Relaxed crystal structures

Cu2IrCl6 (R-3), relaxed in optB86b-vdW:
{"group": "R-3", "cell": {"a": 6.151, "c": 17.162}, "sites": [["Cu", "6c", 0, 0, 0.256], ["Ir", "3a", 0, 0, 0], ["Cl", "18f", -0.0209, 0.2979, 0.9196]]}

Rb2CuCl4 (Cmce), relaxed in optB86b-vdW:
{"group": "Cmce", "cell": {"a": 15.687, "b": 7.026, "c": 7.027}, "sites": [["Cu", "4a", 0, 0, 0], ["Rb", "8d", 0.3604, 0, 0], ["Cl", "8d", 0.1523, 0, 0], ["Cl", "8f", 0, 0.2311, 0.2311]]}

YCuCl (P-3m1), relaxed in optB86b-vdW:
{"group": "P-3m1", "cell": {"a": 3.968, "c": 10.107}, "sites": [["Y", "2c", 0, 0, 0.3103], ["Cu", "2d", "1/3", "2/3", 0.5084], ["Cl", "2d", "1/3", "2/3", 0.1443]]}

CuHg2Cl2 (P-4m2), relaxed in optB86b-vdW:
{"group": "P-4m2", "cell": {"a": 4.081, "c": 7.599}, "sites": [["Cu", "1a", 0, 0, 0], ["Cl", "2g", 0, 0.5, 0.1414], ["Hg", "1c", 0.5, 0.5, 0.5], ["Hg", "1d", 0, 0, 0.5]]}

Li3CuCl2 (P4/nmm), relaxed in optB86b-vdW:
{"group": "P4/nmm", "origin": 2, "cell": {"a": 3.512, "c": 16.25}, "sites": [["Cu", "2a", 0.75, 0.25, 0], ["Li", "2c", 0.25, 0.25, 0.1115], ["Cl", "2c", 0.25, 0.25, 0.2607], ["Li", "2c", 0.25, 0.25, 0.4224], ["Cl", "2c", 0.25, 0.25, 0.5802], ["Li", "2c", 0.25, 0.25, 0.7446]]}

Li3Cu6Cl5 (P4/mmm), relaxed in optB86b-vdW:
{"group": "P4/mmm", "cell": {"a": 3.58, "c": 17.6}, "sites": [["Cu", "1a", 0, 0, 0], ["Cu", "1c", 0.5, 0.5, 0], ["Cu", "4i", 0, 0.5, 0.1036], ["Cl", "2g", 0, 0, 0.1979], ["Li", "2g", 0, 0, 0.3604], ["Cl", "2h", 0.5, 0.5, 0.3525], ["Cl", "1b", 0, 0, 0.5], ["Li", "1d", 0.5, 0.5, 0.5]]}

Li9Cu4Cl7 (Cmmm), relaxed in optB86b-vdW:
{"group": "Cmmm", "cell": {"a": 3.562, "b": 51.891, "c": 3.559}, "sites": [["Li", "2a", 0, 0, 0], ["Cl", "2c", 0.5, 0, 0.5], ["Cl", "4i", 0, 0.05, 0], ["Li", "4i", 0, 0.0996, 0], ["Cl", "4i", 0, 0.1499, 0], ["Li", "4i", 0, 0.1968, 0], ["Cu", "4i", 0, 0.2676, 0], ["Li", "4j", 0, 0.4501, 0.5], ["Cl", "4j", 0, 0.4, 0.5], ["Li", "4j", 0, 0.349, 0.5], ["Cu", "4j", 0, 0.2324, 0.5]]}

Li9Cu4Cl7 (P4/mmm), relaxed in optB86b-vdW:
{"group": "P4/mmm", "cell": {"a": 3.603, "c": 24.665}, "sites": [["Cu", "2f", 0, 0.5, 0], ["Cu", "2h", 0.5, 0.5, 0.0671], ["Li", "2g", 0, 0, 0.0892], ["Cl", "2g", 0, 0, 0.19], ["Li", "2h", 0.5, 0.5, 0.189], ["Li", "2g", 0, 0, 0.2934], ["Cl", "2h", 0.5, 0.5, 0.2931], ["Cl", "2g", 0, 0, 0.3966], ["Li", "2h", 0.5, 0.5, 0.3966], ["Li", "1b", 0, 0, 0.5], ["Cl", "1d", 0.5, 0.5, 0.5]]}

Li19Cu6Cl17 (Cmmm), relaxed in optB86b-vdW:
{"group": "Cmmm", "cell": {"a": 3.592, "b": 103.609, "c": 3.618}, "sites": [["Cl", "2a", 0, 0, 0], ["Li", "2c", 0.5, 0, 0.5], ["Li", "4i", 0, 0.0246, 0], ["Cl", "4i", 0, 0.0492, 0], ["Li", "4i", 0, 0.0738, 0], ["Cl", "4i", 0, 0.0983, 0], ["Li", "4i", 0, 0.1229, 0], ["Cl", "4i", 0, 0.1475, 0], ["Li", "4i", 0, 0.1719, 0], ["Cl", "4i", 0, 0.1965, 0], ["Li", "4i", 0, 0.22, 0], ["Cu", "4i", 0, 0.2586, 0], ["Cl", "4j", 0, 0.4754, 0.5], ["Li", "4j", 0, 0.4508, 0.5], ["Cl", "4j", 0, 0.4262, 0.5], ["Li", "4j", 0, 0.4017, 0.5], ["Cl", "4j", 0, 0.3771, 0.5], ["Li", "4j", 0, 0.3525, 0.5], ["Cl", "4j", 0, 0.3279, 0.5], ["Li", "4j", 0, 0.3031, 0.5], ["Cu", "4j", 0, 0.2744, 0.5], ["Cu", "4j", 0, 0.2413, 0.5]]}

CuThCl (P-3m1), relaxed in optB86b-vdW:
{"group": "P-3m1", "cell": {"a": 4.138, "c": 10.013}, "sites": [["Th", "2c", 0, 0, 0.3191], ["Cu", "2d", "1/3", "2/3", 0.5058], ["Cl", "2d", "1/3", "2/3", 0.1376]]}

Li7Cu4Cl3 (Cmmm), no spin, relaxed in optB86b-vdW:
{"group": "Cmmm", "cell": {"a": 3.645, "b": 32.442, "c": 3.674}, "sites": [["Li", "2a", 0, 0, 0], ["Cl", "2c", 0.5, 0, 0.5], ["Cl", "4i", 0, 0.0775, 0], ["Li", "4j", 0, 0.4208, 0.5], ["Li", "4i", 0, 0.1516, 0], ["Cu", "4j", 0, 0.3275, 0.5], ["Cu", "4j", 0, 0.2219, 0.5], ["Li", "4i", 0, 0.2786, 0]]}

Li13Cu4Cl9 (Cmmm), relaxed in rev-vdW-DF2:
{"group": "Cmmm", "cell": {"a": 3.629, "b": 63.149, "c": 3.644}, "sites": [["Cl", "2a", 0, 0, 0], ["Li", "2c", 0.5, 0, 0.5], ["Li", "4i", 0, 0.0402, 0], ["Cl", "4i", 0, 0.0802, 0], ["Li", "4i", 0, 0.1203, 0], ["Cl", "4i", 0, 0.1605, 0], ["Li", "4i", 0, 0.1987, 0], ["Li", "4i", 0, 0.2649, 0], ["Cl", "4j", 0, 0.4599, 0.5], ["Li", "4j", 0, 0.4196, 0.5], ["Cl", "4j", 0, 0.3794, 0.5], ["Li", "4j", 0, 0.3386, 0.5], ["Cu", "4j", 0, 0.2904, 0.5], ["Cu", "4j", 0, 0.2354, 0.5]]}

Li12Cu5Cl9 (Amm2), relaxed in rev-vdW-DF2:
{"group": "Amm2", "cell": {"a": 3.614, "b": 3.618, "c": 62.758}, "sites": [["Cl", "2a", 0, 0, 0], ["Li", "2a", 0, 0, 0.0407], ["Li", "2a", 0, 0, 0.9599], ["Cl", "2a", 0, 0, 0.0807], ["Cl", "2a", 0, 0, 0.9192], ["Li", "2a", 0, 0, 0.1212], ["Li", "2a", 0, 0, 0.8793], ["Cl", "2a", 0, 0, 0.1613], ["Cl", "2a", 0, 0, 0.8388], ["Li", "2a", 0, 0, 0.1999], ["Cu", "2a", 0, 0, 0.7353], ["Li", "2a", 0, 0, 0.2636], ["Li", "2a", 0, 0, 0.8004], ["Li", "2b", 0.5, 0, 0.5003], ["Cl", "2b", 0.5, 0, 0.5404], ["Cl", "2b", 0.5, 0, 0.4596], ["Li", "2b", 0.5, 0, 0.5811], ["Li", "2b", 0.5, 0, 0.4195], ["Cl", "2b", 0.5, 0, 0.6212], ["Cl", "2b", 0.5, 0, 0.3788], ["Li", "2b", 0.5, 0, 0.6625], ["Li", "2b", 0.5, 0, 0.3383], ["Cu", "2b", 0.5, 0, 0.7094], ["Cu", "2b", 0.5, 0, 0.2352], ["Cu", "2b", 0.5, 0, 0.7641], ["Cu", "2b", 0.5, 0, 0.29]]}

Li18Cu5Cl15 (Amm2), relaxed in optB86b-vdW:
{"group": "Amm2", "cell": {"a": 3.608, "b": 3.615, "c": 93.488}, "sites": [["Li", "2a", 0, 0, 0.0001], ["Cl", "2a", 0, 0, 0.0272], ["Cl", "2a", 0, 0, 0.9728], ["Li", "2a", 0, 0, 0.0545], ["Li", "2a", 0, 0, 0.9457], ["Cl", "2a", 0, 0, 0.0816], ["Cl", "2a", 0, 0, 0.9184], ["Li", "2a", 0, 0, 0.1089], ["Li", "2a", 0, 0, 0.8912], ["Cl", "2a", 0, 0, 0.1359], ["Cl", "2a", 0, 0, 0.8639], ["Li", "2a", 0, 0, 0.1631], ["Li", "2a", 0, 0, 0.8369], ["Cl", "2a", 0, 0, 0.1902], ["Cl", "2a", 0, 0, 0.8096], ["Li", "2a", 0, 0, 0.2162], ["Cu", "2a", 0, 0, 0.7399], ["Li", "2a", 0, 0, 0.259], ["Li", "2a", 0, 0, 0.7837], ["Cl", "2b", 0.5, 0, 0.5], ["Li", "2b", 0.5, 0, 0.5273], ["Li", "2b", 0.5, 0, 0.4729], ["Cl", "2b", 0.5, 0, 0.5544], ["Cl", "2b", 0.5, 0, 0.4456], ["Li", "2b", 0.5, 0, 0.5817], ["Li", "2b", 0.5, 0, 0.4184], ["Cl", "2b", 0.5, 0, 0.6088], ["Cl", "2b", 0.5, 0, 0.3911], ["Li", "2b", 0.5, 0, 0.6362], ["Li", "2b", 0.5, 0, 0.364], ["Cl", "2b", 0.5, 0, 0.6632], ["Cl", "2b", 0.5, 0, 0.3366], ["Li", "2b", 0.5, 0, 0.691], ["Li", "2b", 0.5, 0, 0.3091], ["Cu", "2b", 0.5, 0, 0.7226], ["Cu", "2b", 0.5, 0, 0.2399], ["Cu", "2b", 0.5, 0, 0.7593], ["Cu", "2b", 0.5, 0, 0.2767]]}
